Relaxed point defects in Cd2MgTeSe2 (Cmc21)

Each is one defect in a periodic cell, named by the atoms that it adds and removes. Nearby atoms may have rearranged, and its site needn't be the most stable one. Unless it was free, the lattice is the bulk crystal's, which may come from another functional.

One Se vacancy (Cd16Mg8Se15Te8, charge +1, atomic moments summing to 0.3 μB), loosely relaxed in r2SCAN+rVV10:
47
Lattice="0 -7.5925 7.1634 0 -7.5925 -7.1634 13.1123 0 0" pbc="T T T"
Te 0.027 -10.06 -4.552
Te 6.456 -6.37 -4.586
Se 4.35 -10.071 -4.473
Se 8.733 -10.118 -4.488
Se 10.927 -6.356 -4.482
Mg 6.553 -9.02 -3.742
Mg 13.028 -5.18 -3.685
Cd 8.762 -5.064 -3.597
Cd 10.823 -8.826 -3.506
Cd 2.27 -8.694 -3.535
Cd 4.195 -5.095 -3.512
Te 6.573 -8.83 -0.98
Te 6.587 -1.244 -1.012
Se 4.415 -12.598 -0.929
Se 8.737 -12.649 -0.888
Te 13.053 -12.6 -0.942
Se 2.192 -8.824 -0.867
Se 10.94 -8.849 -0.868
Te 0.046 -5.065 -0.945
Se 4.352 -5.069 -0.852
Se 8.739 -5.065 -0.934
Se 2.202 -1.304 -0.869
Se 10.945 -1.289 -0.921
Cd 2.274 -13.946 -0.399
Mg 6.558 -13.784 -0.198
Mg 6.568 -6.173 -0.175
Mg 13.108 -2.389 -0.168
Mg 0.011 -9.933 -0.14
Cd 10.803 -14.023 0.028
Cd 8.825 -10.165 0.043
Cd 10.835 -6.356 0.031
Cd 4.365 -2.562 0.041
Cd 8.833 -2.596 0.022
Cd 4.317 -10.13 0.051
Cd 2.283 -6.385 0.123
Te 0.031 -10.166 2.625
Te 6.594 -6.358 2.593
Se 4.351 -10.19 2.704
Se 8.739 -10.152 2.687
Se 10.957 -6.314 2.686
Se 2.183 -6.312 2.769
Mg 6.552 -9.031 3.381
Mg 13.107 -5.156 3.414
Cd 4.355 -4.991 3.544
Cd 2.283 -8.821 3.622
Cd 10.835 -8.806 3.588
Cd 8.845 -4.995 3.623

One Te vacancy (Cd16Mg8Se16Te7, charge +2), relaxed in r2SCAN+rVV10:
47
Lattice="0 -7.5925 7.1634 0 -7.5925 -7.1634 13.1123 0 0" pbc="T T T"
Mg 0.001 -5.207 -4.796
Te 6.556 -6.358 -4.561
Te 13.111 -10.22 -4.533
Se 2.203 -6.371 -4.489
Se 10.911 -6.37 -4.489
Se 4.387 -10.127 -4.436
Se 8.723 -10.125 -4.437
Mg 6.554 -8.993 -3.722
Cd 2.261 -8.845 -3.565
Cd 10.848 -8.844 -3.564
Cd 4.301 -5.004 -3.622
Cd 8.813 -5.005 -3.621
Te 6.559 -8.773 -0.972
Te 6.553 -1.256 -1.024
Se 4.433 -12.634 -0.927
Se 8.678 -12.633 -0.926
Se 2.153 -8.884 -0.906
Se 10.964 -8.882 -0.907
Se 4.334 -4.993 -0.948
Se 8.778 -4.991 -0.947
Se 2.231 -1.286 -0.901
Se 10.88 -1.283 -0.9
Te 0.001 -12.66 -0.823
Mg 6.556 -6.085 -0.265
Mg 6.555 -13.811 -0.157
Cd 2.421 -13.993 0.01
Cd 10.691 -13.99 0.01
Cd 4.331 -10.173 -0.007
Cd 8.789 -10.172 -0.005
Mg 0.002 -9.942 -0.038
Mg 13.111 -1.85 0.033
Cd 4.349 -2.547 0.108
Cd 8.762 -2.544 0.108
Cd 2.771 -6.66 0.238
Cd 10.339 -6.66 0.239
Te 6.556 -6.364 2.509
Se 4.386 -10.124 2.643
Se 8.723 -10.124 2.644
Te 13.11 -10.1 2.736
Se 2.182 -6.318 2.739
Se 10.927 -6.32 2.739
Mg 6.554 -9.001 3.373
Mg 13.109 -5.253 3.505
Cd 2.335 -8.821 3.616
Cd 10.773 -8.822 3.617
Cd 4.358 -5.022 3.601
Cd 8.753 -5.02 3.6

One Te vacancy (Cd16Mg8Se16Te7, charge -1, atomic moments summing to 0.4 μB), relaxed in r2SCAN+rVV10:
47
Lattice="0 -7.5925 7.1634 0 -7.5925 -7.1634 13.1123 0 0" pbc="T T T"
Te 13.097 -10.231 -4.581
Te 6.599 -6.331 -4.584
Se 4.382 -10.16 -4.507
Se 8.756 -10.113 -4.455
Se 2.24 -6.405 -4.465
Se 11.035 -6.333 -4.335
Mg 6.55 -9.008 -3.756
Cd 2.25 -8.913 -3.518
Cd 4.333 -5.008 -3.506
Cd 8.853 -5.002 -3.489
Cd 10.886 -8.853 -3.435
Mg 0.146 -5.35 -3.436
Se 4.318 -12.671 -0.95
Te 6.553 -8.843 -0.977
Te 6.519 -1.224 -0.985
Te 0.02 -12.663 -0.933
Se 8.812 -12.608 -0.855
Se 2.097 -8.783 -0.868
Se 4.25 -5.136 -0.864
Se 2.03 -1.426 -0.932
Se 10.928 -1.308 -0.871
Se 11.053 -8.604 -0.793
Se 8.828 -5.117 -0.849
Cd 1.533 -6.035 -0.623
Mg 6.562 -13.708 -0.211
Mg 6.544 -6.151 -0.188
Mg 12.976 -2.711 -0.196
Mg 13.09 -9.993 -0.085
Cd 11.541 -5.742 -0.132
Cd 2.257 -14.1 0.035
Cd 4.219 -10.14 -0.007
Cd 8.942 -10.038 -0.005
Cd 4.245 -2.628 -0.029
Cd 8.775 -2.622 0.018
Cd 10.894 -14.003 0.138
Se 2.102 -6.35 2.396
Te 6.579 -6.314 2.61
Se 10.978 -6.341 2.588
Se 4.353 -10.119 2.671
Se 8.74 -10.121 2.673
Te 13.089 -10.304 2.752
Mg 6.549 -8.991 3.382
Cd 2.213 -8.744 3.543
Mg 0.028 -5.304 3.452
Cd 4.172 -5.103 3.512
Cd 10.848 -8.775 3.608
Cd 8.91 -5.035 3.619

One Mg vacancy (Cd16Mg7Se16Te8, charge -2), relaxed in r2SCAN+rVV10:
47
Lattice="0 -7.5925 7.1634 0 -7.5925 -7.1634 13.1123 0 0" pbc="T T T"
Te -0.001 -10.138 -4.569
Se 4.361 -10.121 -4.486
Se 8.75 -10.118 -4.484
Te 6.552 -6.329 -4.548
Se 2.008 -6.235 -4.413
Se 11.096 -6.237 -4.417
Mg 6.554 -9.005 -3.779
Cd 2.251 -8.688 -3.595
Cd 10.863 -8.686 -3.594
Cd 4.179 -5.081 -3.6
Cd 8.926 -5.083 -3.601
Te 13.109 -5.057 -1.214
Te 13.105 -12.642 -0.986
Te 6.554 -8.856 -0.984
Te 6.554 -1.25 -0.969
Se 4.352 -12.666 -0.883
Se 8.747 -12.669 -0.884
Se 2.163 -8.852 -0.901
Se 10.942 -8.851 -0.901
Se 4.364 -5.081 -0.904
Se 8.742 -5.085 -0.905
Se 2.15 -1.252 -0.913
Se 10.956 -1.257 -0.915
Mg 6.549 -13.762 -0.162
Mg 6.551 -6.177 -0.187
Mg 13.11 -2.505 -0.196
Mg 13.107 -9.983 -0.077
Cd 4.254 -10.163 0.05
Cd 8.853 -10.166 0.048
Cd 2.127 -6.311 -0.006
Cd 10.979 -6.312 -0.005
Cd 4.246 -2.588 -0.002
Cd 8.861 -2.592 0.001
Cd 2.227 -13.982 0.164
Cd 10.871 -13.99 0.162
Te 13.11 -10.367 2.642
Te 6.552 -6.346 2.604
Se 4.362 -10.124 2.708
Se 8.743 -10.124 2.707
Se 2.168 -6.336 2.674
Se 10.936 -6.336 2.674
Mg 6.552 -9.024 3.411
Mg 13.109 -5.194 3.417
Cd 10.986 -8.864 3.547
Cd 2.119 -8.863 3.55
Cd 4.264 -5.017 3.619
Cd 8.842 -5.015 3.619

One Cd vacancy (Cd15Mg8Se16Te8, charge -1, atomic moments summing to 0.6 μB), relaxed in r2SCAN+rVV10:
47
Lattice="0 -7.5925 7.1634 0 -7.5925 -7.1634 13.1123 0 0" pbc="T T T"
Se 2.159 -6.329 -4.736
Te 6.526 -6.309 -4.569
Te 0.024 -10.188 -4.513
Se 4.349 -10.119 -4.501
Se 8.723 -10.112 -4.472
Se 10.953 -6.316 -4.471
Mg 6.519 -8.979 -3.786
Mg 0.097 -5.27 -3.763
Cd 10.87 -8.812 -3.575
Cd 2.273 -8.669 -3.592
Cd 4.133 -5.057 -3.606
Cd 8.809 -5.023 -3.566
Te 6.546 -8.816 -0.996
Te 0.015 -5.044 -0.977
Te 6.531 -1.223 -0.974
Te 0.212 -12.776 -0.925
Se 8.762 -12.66 -0.884
Se 2.229 -8.852 -0.92
Se 11 -8.913 -0.899
Se 8.752 -5.077 -0.89
Se 4.354 -4.986 -0.925
Se 10.934 -1.282 -0.877
Se 2.088 -1.045 -0.861
Se 4.204 -12.769 -0.829
Mg 6.474 -13.705 -0.201
Mg 0.099 -10.035 -0.166
Mg 6.522 -6.14 -0.188
Mg 0.051 -2.365 -0.162
Cd 10.934 -13.951 0.014
Cd 4.312 -10.299 -0.018
Cd 8.816 -10.148 0.01
Cd 2.297 -6.375 0.038
Cd 10.886 -6.399 0.033
Cd 8.792 -2.57 0.023
Cd 4.149 -2.458 -0.012
Te 0.005 -10.171 2.602
Te 6.534 -6.329 2.592
Se 4.365 -10.128 2.668
Se 8.725 -10.111 2.682
Se 2.238 -6.352 2.677
Se 10.95 -6.331 2.707
Mg 6.525 -9.002 3.416
Mg 0.065 -5.275 3.441
Cd 10.867 -8.836 3.619
Cd 8.808 -5.019 3.608
Cd 2.267 -8.833 3.696
Cd 4.3 -4.973 3.743

One interstitial Se atom (Cd16Mg8Se17Te8, charge -2), loosely relaxed in r2SCAN+rVV10:
49
Lattice="0 -7.5925 7.1634 0 -7.5925 -7.1634 13.1123 0 0" pbc="T T T"
Se 4.479 -10.06 -4.574
Se 8.58 -10.054 -4.582
Se 2.237 -6.562 -4.563
Se 10.844 -6.558 -4.569
Te 6.532 -6.174 -4.457
Mg 6.528 -8.828 -3.749
Mg 13.096 -5.781 -3.665
Cd 2.255 -9.042 -3.59
Cd 10.807 -9.041 -3.599
Cd 4.115 -4.965 -3.558
Cd 8.957 -4.975 -3.56
Te 13.085 -12.515 -1.141
Se 10.938 -1.227 -1.052
Se 2.184 -8.882 -0.965
Se 10.871 -8.895 -0.974
Te 6.531 -8.795 -0.971
Te 13.077 -5.039 -1.011
Se 2.13 -1.223 -1.042
Te 6.533 -1.232 -0.999
Se 4.271 -5.086 -0.902
Se 8.796 -5.094 -0.906
Se 4.399 -12.625 -0.766
Se 8.656 -12.634 -0.76
Mg 13.089 -2.366 -0.286
Mg 6.533 -6.092 -0.241
Cd 2.136 -13.923 -0.082
Cd 10.924 -13.929 -0.091
Cd 4.211 -2.573 -0.077
Cd 8.858 -2.579 -0.085
Mg 6.525 -13.8 -0.048
Cd 4.261 -10.116 0.073
Cd 8.795 -10.126 0.072
Mg 13.084 -9.836 0.083
Cd 2.138 -6.413 0.238
Cd 10.918 -6.432 0.255
Se 13.068 -7.673 1.645
Te 6.531 -6.376 2.526
Te 13.088 -2.702 2.491
Te 0.002 -10.838 2.696
Se 4.287 -10.057 2.723
Se 8.8 -10.061 2.724
Se 2.498 -6.091 2.896
Se 10.547 -6.073 2.909
Mg 13.078 -5.491 3.189
Mg 6.543 -9.005 3.386
Cd 1.957 -8.761 3.374
Cd 11.126 -8.761 3.364
Cd 4.548 -4.841 3.762
Cd 8.5 -4.823 3.772

One interstitial Se atom (Cd16Mg8Se17Te8, charge -1, atomic moments summing to 0.6 μB), loosely relaxed in r2SCAN+rVV10:
49
Lattice="0 -7.5925 7.1634 0 -7.5925 -7.1634 13.1123 0 0" pbc="T T T"
Se 4.461 -10.051 -4.557
Se 8.598 -10.046 -4.57
Se 10.865 -6.46 -4.553
Se 2.201 -6.46 -4.544
Te 6.53 -6.198 -4.485
Cd 10.82 -8.972 -3.654
Mg 6.53 -8.841 -3.744
Mg 13.087 -5.644 -3.676
Cd 2.238 -8.974 -3.647
Cd 4.163 -4.976 -3.533
Cd 8.902 -4.975 -3.543
Te 13.083 -12.548 -1.093
Se 2.21 -8.944 -1.016
Se 10.847 -8.944 -1.028
Te 6.532 -8.795 -0.974
Te 13.08 -5.113 -0.969
Te 6.528 -1.251 -1.017
Se 2.146 -1.238 -0.95
Se 10.922 -1.24 -0.971
Se 4.275 -5.097 -0.888
Se 8.78 -5.097 -0.897
Se 4.397 -12.654 -0.799
Se 8.656 -12.657 -0.793
Mg 13.087 -2.404 -0.271
Mg 6.529 -6.11 -0.22
Cd 2.165 -13.923 -0.052
Cd 10.891 -13.931 -0.063
Mg 6.523 -13.821 -0.079
Cd 8.82 -2.589 -0.056
Cd 4.289 -10.154 0.037
Cd 8.774 -10.156 0.036
Mg 13.084 -9.883 -0.044
Cd 4.246 -2.591 -0.043
Cd 2.207 -6.517 0.177
Cd 10.836 -6.518 0.18
Se 13.064 -7.798 1.534
Te 6.536 -6.355 2.546
Te 13.086 -2.697 2.5
Se 4.324 -10.087 2.692
Se 8.774 -10.081 2.691
Se 2.454 -6.114 2.848
Se 10.601 -6.086 2.85
Te 0.007 -10.534 2.856
Mg 13.086 -5.461 3.234
Mg 6.547 -8.994 3.374
Cd 2.183 -8.699 3.517
Cd 10.921 -8.681 3.49
Cd 4.512 -4.842 3.737
Cd 8.545 -4.824 3.748

One interstitial Te atom (Cd16Mg8Se16Te9, charge -2), loosely relaxed in r2SCAN+rVV10:
49
Lattice="0 -7.5925 7.1634 0 -7.5925 -7.1634 13.1123 0 0" pbc="T T T"
Te 13.087 -7.694 -5.425
Te 6.576 -6.334 -4.655
Se 4.323 -10.014 -4.465
Se 8.812 -10.013 -4.463
Se 2.554 -5.988 -4.267
Se 10.564 -5.933 -4.252
Mg 0.007 -5.317 -3.937
Mg 6.565 -8.951 -3.792
Cd 2.012 -8.795 -3.746
Cd 11.103 -8.777 -3.735
Cd 4.616 -4.772 -3.426
Cd 8.499 -4.732 -3.403
Te 0.002 -4.964 -1.132
Te 0.002 -12.645 -1.028
Se 8.789 -12.622 -0.951
Se 2.158 -8.808 -1.038
Te 6.549 -8.757 -1.02
Se 10.949 -8.812 -1.037
Se 2.187 -1.257 -0.965
Se 10.926 -1.251 -0.98
Te 6.556 -1.17 -0.976
Se 4.326 -12.621 -0.942
Se 4.426 -4.987 -0.788
Se 8.677 -4.983 -0.77
Mg 6.558 -13.66 -0.251
Mg 0 -9.97 -0.332
Cd 4.256 -10.122 -0.079
Cd 8.839 -10.123 -0.087
Cd 2.204 -6.323 -0.077
Cd 10.905 -6.322 -0.092
Mg 6.548 -6.146 -0.053
Cd 4.27 -2.482 0.047
Cd 8.85 -2.471 0.045
Mg 13.109 -2.377 0.049
Cd 2.252 -13.916 0.235
Cd 10.856 -13.899 0.254
Te 0.004 -10.189 2.464
Se 4.543 -9.999 2.569
Se 8.563 -9.978 2.562
Se 2.299 -6.58 2.591
Se 10.843 -6.568 2.58
Te 6.559 -6.091 2.696
Te 0.035 -3.36 2.698
Mg 6.548 -8.728 3.417
Mg 0.015 -5.875 3.485
Cd 2.318 -9.048 3.591
Cd 10.796 -9.04 3.578
Cd 4.115 -4.917 3.566
Cd 9.011 -4.925 3.557

One interstitial Te atom (Cd16Mg8Se16Te9, charge -1, atomic moments summing to 0.6 μB), loosely relaxed in r2SCAN+rVV10:
49
Lattice="0 -7.5925 7.1634 0 -7.5925 -7.1634 13.1123 0 0" pbc="T T T"
Te 13.076 -7.854 -5.435
Te 6.574 -6.317 -4.638
Se 4.346 -10.023 -4.491
Se 8.801 -10.021 -4.489
Se 2.509 -5.995 -4.319
Se 10.603 -5.94 -4.321
Mg 0.004 -5.3 -3.897
Mg 6.57 -8.946 -3.802
Cd 2.197 -8.669 -3.656
Cd 10.926 -8.636 -3.661
Cd 4.582 -4.767 -3.448
Cd 8.533 -4.728 -3.43
Te 0.002 -5.013 -1.093
Te 13.11 -12.731 -0.963
Se 2.164 -8.821 -0.981
Te 6.55 -8.775 -1.033
Se 10.948 -8.823 -0.994
Se 2.197 -1.302 -0.994
Se 10.913 -1.302 -1.016
Te 6.556 -1.167 -0.983
Se 4.327 -12.628 -0.929
Se 8.78 -12.628 -0.939
Se 4.424 -5.006 -0.818
Se 8.684 -5.005 -0.807
Mg 0 -10.01 -0.329
Mg 6.554 -13.669 -0.236
Cd 4.28 -10.131 -0.061
Cd 8.824 -10.131 -0.075
Cd 2.238 -6.335 -0.054
Cd 10.877 -6.336 -0.067
Mg 6.551 -6.162 -0.086
Mg 0 -2.427 -0.051
Cd 4.294 -2.508 0.022
Cd 8.823 -2.5 0.019
Cd 2.304 -14.013 0.179
Cd 10.795 -14.012 0.179
Te 0.004 -10.188 2.469
Se 4.52 -9.986 2.582
Se 8.584 -9.967 2.566
Se 2.267 -6.488 2.61
Se 10.865 -6.476 2.599
Te 6.556 -6.107 2.664
Te 0.061 -3.146 2.865
Mg 6.549 -8.739 3.413
Cd 2.3 -8.979 3.546
Cd 10.81 -8.974 3.528
Mg 0.008 -5.795 3.508
Cd 4.161 -4.912 3.587
Cd 8.957 -4.918 3.579

Se in place of one Mg atom (Cd16Mg7Se17Te8, charge +2), relaxed in r2SCAN+rVV10:
48
Lattice="0 -7.5925 7.1634 0 -7.5925 -7.1634 13.1123 0 0" pbc="T T T"
Te -0.001 -10.201 -4.63
Te 6.553 -6.413 -4.615
Se 4.356 -10.146 -4.45
Se 8.75 -10.145 -4.455
Se 2.318 -6.338 -4.413
Se 10.795 -6.34 -4.413
Mg 6.553 -9.055 -3.733
Se 13.107 -5.2 -3.735
Cd 2.234 -8.898 -3.531
Cd 10.875 -8.905 -3.53
Cd 4.448 -4.958 -3.504
Cd 8.662 -4.966 -3.502
Te 6.556 -8.818 -0.987
Te 0.002 -5.013 -1.01
Te 6.555 -1.266 -1.005
Te 0.002 -12.709 -0.945
Se 4.378 -12.665 -0.926
Se 8.736 -12.662 -0.924
Se 2.14 -8.921 -0.881
Se 10.972 -8.914 -0.881
Se 4.393 -5.044 -0.876
Se 8.725 -5.049 -0.875
Se 2.222 -1.251 -0.863
Se 10.889 -1.25 -0.864
Mg 6.557 -13.793 -0.224
Mg 13.109 -10.084 -0.17
Mg 13.11 -2.244 -0.212
Mg 6.557 -6.189 -0.14
Cd 2.307 -13.947 0.043
Cd 10.808 -13.945 0.039
Cd 4.322 -10.188 -0.023
Cd 8.793 -10.185 -0.019
Cd 2.375 -6.463 -0.022
Cd 10.746 -6.457 -0.01
Cd 4.332 -2.571 0.077
Cd 8.779 -2.574 0.071
Se 4.404 -10.133 2.636
Se 8.713 -10.139 2.64
Se 2.13 -6.381 2.62
Se 10.981 -6.385 2.631
Te 6.557 -6.334 2.615
Te 0.007 -10.167 2.732
Mg 6.559 -8.985 3.392
Mg 0 -5.244 3.445
Cd 4.259 -5.057 3.582
Cd 8.856 -5.055 3.584
Cd 2.441 -8.776 3.689
Cd 10.685 -8.789 3.685

Se in place of one Mg atom (Cd16Mg7Se17Te8, charge -2), loosely relaxed in r2SCAN+rVV10:
48
Lattice="0 -7.5925 7.1634 0 -7.5925 -7.1634 13.1123 0 0" pbc="T T T"
Se 3.5 -6.692 -4.662
Te 12.958 -10.297 -4.602
Se 0.94 -6.468 -4.523
Te 6.849 -6.274 -4.483
Se 11.157 -6.324 -4.464
Se 4.235 -10.197 -4.368
Se 8.615 -10.07 -4.434
Mg 6.387 -8.936 -3.755
Cd 10.801 -8.766 -3.588
Cd 1.978 -8.783 -3.522
Cd 9.141 -4.988 -3.503
Cd 4.601 -4.745 -3.381
Te 13.039 -5.037 -1.198
Te 12.98 -12.533 -1.068
Te 6.483 -8.822 -0.96
Se 4.206 -12.692 -0.855
Se 2.097 -8.819 -0.864
Se 10.865 -8.812 -0.895
Se 8.724 -5.016 -0.853
Se 2.082 -1.293 -0.92
Te 6.478 -1.197 -0.907
Se 10.889 -1.224 -0.895
Se 8.643 -12.639 -0.847
Se 4.358 -4.997 -0.775
Mg 13.031 -2.488 -0.196
Mg 6.424 -13.71 -0.07
Mg 13.029 -9.916 -0.056
Mg 6.544 -6.154 -0.147
Cd 4.204 -10.193 0.005
Cd 2.083 -6.271 -0.024
Cd 10.926 -6.29 0.037
Cd 1.935 -14.036 0.128
Cd 10.811 -13.928 0.099
Cd 8.783 -10.139 0.064
Cd 8.79 -2.525 0.068
Cd 4.191 -2.501 0.155
Te 6.557 -6.318 2.631
Te 13.051 -10.343 2.651
Se 8.719 -10.102 2.731
Se 4.368 -9.976 2.682
Se 2.135 -6.364 2.657
Se 10.824 -6.35 2.697
Mg 13.04 -5.306 3.372
Mg 6.564 -8.95 3.472
Cd 2.065 -8.861 3.56
Cd 10.937 -8.845 3.581
Cd 4.241 -5.079 3.666
Cd 8.791 -4.948 3.669

Se in place of one Mg atom (Cd16Mg7Se17Te8, charge +1, atomic moments summing to 0.6 μB), relaxed in r2SCAN+rVV10:
48
Lattice="0 -7.5925 7.1634 0 -7.5925 -7.1634 13.1123 0 0" pbc="T T T"
Te 0.045 -10.19 -4.584
Te 6.524 -6.402 -4.608
Se 4.385 -10.164 -4.465
Se 8.742 -10.146 -4.474
Se 10.738 -6.446 -4.49
Se 2.189 -6.332 -4.418
Mg 6.558 -9.038 -3.745
Cd 2.297 -8.812 -3.567
Cd 4.308 -5.048 -3.559
Se 12.655 -4.929 -3.582
Cd 10.892 -8.954 -3.52
Cd 8.684 -5.018 -3.537
Te 6.567 -8.847 -0.985
Te 6.563 -1.276 -1.004
Te 0.042 -12.705 -0.944
Se 4.382 -12.686 -0.917
Se 8.741 -12.668 -0.914
Se 2.179 -8.929 -0.903
Se 10.965 -8.889 -0.875
Se 4.422 -5.058 -0.906
Se 8.738 -5.066 -0.898
Te 0.048 -5.024 -0.91
Se 2.217 -1.268 -0.871
Se 10.913 -1.284 -0.898
Mg 6.562 -13.803 -0.21
Mg 0.01 -10.059 -0.198
Mg 6.573 -6.204 -0.154
Mg 0.005 -2.289 -0.169
Cd 10.849 -13.974 -0.023
Cd 4.323 -10.211 0.006
Cd 8.812 -10.191 0.005
Cd 2.411 -6.476 -0.023
Cd 10.801 -6.411 0.011
Cd 8.798 -2.587 0.046
Cd 2.326 -13.985 0.125
Cd 4.325 -2.592 0.059
Se 2.151 -6.359 2.621
Te 6.547 -6.372 2.605
Se 4.424 -10.164 2.661
Se 8.759 -10.155 2.663
Te 0.054 -9.995 2.659
Se 10.945 -6.32 2.657
Mg 6.585 -9.027 3.394
Mg 0.006 -5.237 3.447
Cd 10.773 -8.768 3.63
Cd 4.268 -5.056 3.598
Cd 8.807 -5.039 3.595
Cd 2.465 -8.763 3.68

Se in place of one Mg atom (Cd16Mg7Se17Te8, charge -1, atomic moments summing to 0.6 μB), relaxed in r2SCAN+rVV10:
48
Lattice="0 -7.5925 7.1634 0 -7.5925 -7.1634 13.1123 0 0" pbc="T T T"
Se 2.969 -6.591 -4.627
Se 0.474 -6.116 -4.571
Te 0.027 -10.05 -4.526
Te 6.655 -6.337 -4.507
Se 10.863 -6.306 -4.522
Se 4.415 -10.22 -4.416
Se 8.751 -10.137 -4.445
Mg 6.563 -9.017 -3.727
Cd 10.832 -8.74 -3.528
Cd 8.876 -4.961 -3.494
Cd 2.332 -8.869 -3.417
Cd 4.5 -4.867 -3.355
Te 12.94 -12.551 -1.136
Te 13.049 -4.985 -1.102
Te 6.513 -8.823 -0.953
Se 4.231 -12.667 -0.856
Se 8.625 -12.625 -0.882
Se 10.903 -8.812 -0.862
Se 2.107 -1.262 -0.91
Se 10.926 -1.252 -0.904
Te 6.525 -1.208 -0.916
Se 2.14 -8.818 -0.793
Se 8.701 -5.038 -0.845
Se 4.347 -5.016 -0.748
Mg 6.438 -13.725 -0.114
Mg 13.064 -9.971 -0.114
Mg 6.534 -6.168 -0.124
Mg 13.075 -2.436 -0.135
Cd 1.96 -13.957 0
Cd 10.761 -13.947 0.016
Cd 2.086 -6.262 0.031
Cd 10.91 -6.286 0.026
Cd 4.256 -10.185 0.056
Cd 8.804 -10.142 0.052
Cd 4.229 -2.493 0.102
Cd 8.819 -2.546 0.054
Te 0.009 -10.467 2.615
Te 6.568 -6.351 2.639
Se 4.384 -10.064 2.724
Se 8.738 -10.084 2.714
Se 2.136 -6.381 2.701
Se 10.928 -6.39 2.688
Mg 13.082 -5.162 3.284
Mg 6.569 -8.979 3.471
Cd 2.116 -8.903 3.579
Cd 10.979 -8.91 3.59
Cd 8.847 -5.036 3.639
Cd 4.267 -5.103 3.663

Te in place of one Mg atom (Cd16Mg7Se16Te9, charge +2), loosely relaxed in r2SCAN+rVV10:
48
Lattice="0 -7.5925 7.1634 0 -7.5925 -7.1634 13.1123 0 0" pbc="T T T"
Te 13.111 -10.18 -4.628
Te 6.551 -6.4 -4.632
Se 4.384 -10.142 -4.469
Se 8.719 -10.144 -4.475
Se 2.442 -6.403 -4.448
Se 10.662 -6.41 -4.449
Te 13.106 -5.217 -3.861
Mg 6.553 -9.025 -3.734
Cd 2.26 -8.938 -3.527
Cd 10.845 -8.947 -3.527
Cd 4.484 -4.936 -3.496
Cd 8.622 -4.946 -3.495
Te 6.556 -8.811 -0.991
Te 13.111 -5.018 -0.982
Te 6.552 -1.247 -1.022
Te 0.001 -12.682 -0.894
Se 4.383 -12.646 -0.942
Se 8.724 -12.644 -0.942
Se 2.154 -8.9 -0.889
Se 10.954 -8.896 -0.89
Se 4.393 -5.03 -0.877
Se 8.714 -5.034 -0.876
Se 2.219 -1.256 -0.88
Se 10.887 -1.254 -0.879
Mg 6.554 -13.778 -0.235
Mg 13.108 -10.024 -0.17
Mg 13.108 -2.244 -0.217
Mg 6.552 -6.182 -0.149
Cd 2.333 -13.96 0.011
Cd 10.777 -13.955 0.009
Cd 4.325 -10.179 -0.023
Cd 8.786 -10.178 -0.019
Cd 2.383 -6.45 -0.008
Cd 10.728 -6.446 0
Cd 4.338 -2.554 0.064
Cd 8.768 -2.556 0.057
Se 4.393 -10.122 2.633
Se 8.719 -10.129 2.637
Te 6.553 -6.354 2.598
Se 2.139 -6.319 2.628
Se 10.966 -6.325 2.636
Te 0.004 -9.95 2.688
Mg 6.556 -8.996 3.38
Mg 13.108 -5.215 3.479
Cd 4.287 -5.038 3.57
Cd 8.82 -5.038 3.569
Cd 2.46 -8.714 3.677
Cd 10.659 -8.727 3.674

Te in place of one Mg atom (Cd16Mg7Se16Te9, charge +1, atomic moments summing to 0.6 μB), loosely relaxed in r2SCAN+rVV10:
48
Lattice="0 -7.5925 7.1634 0 -7.5925 -7.1634 13.1123 0 0" pbc="T T T"
Te 13.108 -10.125 -4.561
Te 6.553 -6.388 -4.6
Se 4.384 -10.136 -4.465
Se 8.723 -10.137 -4.468
Se 2.494 -6.408 -4.51
Se 10.613 -6.414 -4.507
Te 13.109 -5.246 -4.276
Mg 6.554 -9.021 -3.733
Cd 2.276 -8.89 -3.501
Cd 10.83 -8.895 -3.496
Cd 8.646 -4.95 -3.458
Cd 4.463 -4.945 -3.458
Te 13.109 -12.678 -0.952
Te 6.557 -8.819 -0.984
Te 13.104 -5.032 -0.958
Te 6.555 -1.245 -0.996
Se 4.397 -12.638 -0.935
Se 8.71 -12.64 -0.932
Se 2.178 -8.869 -0.869
Se 10.931 -8.868 -0.866
Se 2.193 -1.288 -0.867
Se 10.915 -1.288 -0.868
Se 4.382 -5.055 -0.843
Se 8.719 -5.058 -0.843
Mg 6.553 -13.777 -0.203
Mg 13.11 -10.003 -0.223
Mg 13.109 -2.37 -0.171
Mg 6.55 -6.188 -0.141
Cd 2.33 -13.976 -0.029
Cd 10.778 -13.977 -0.025
Cd 4.315 -10.172 0
Cd 8.795 -10.174 0.006
Cd 2.259 -6.379 0.018
Cd 10.84 -6.379 0.022
Cd 4.323 -2.569 0.059
Cd 8.786 -2.572 0.056
Te 0.005 -9.935 2.607
Te 6.555 -6.357 2.607
Se 4.398 -10.125 2.659
Se 8.715 -10.128 2.664
Se 2.162 -6.331 2.677
Se 10.945 -6.333 2.68
Mg 6.556 -8.992 3.405
Mg 13.109 -5.201 3.428
Cd 4.293 -5.029 3.58
Cd 8.816 -5.028 3.582
Cd 2.415 -8.753 3.687
Cd 10.706 -8.759 3.684
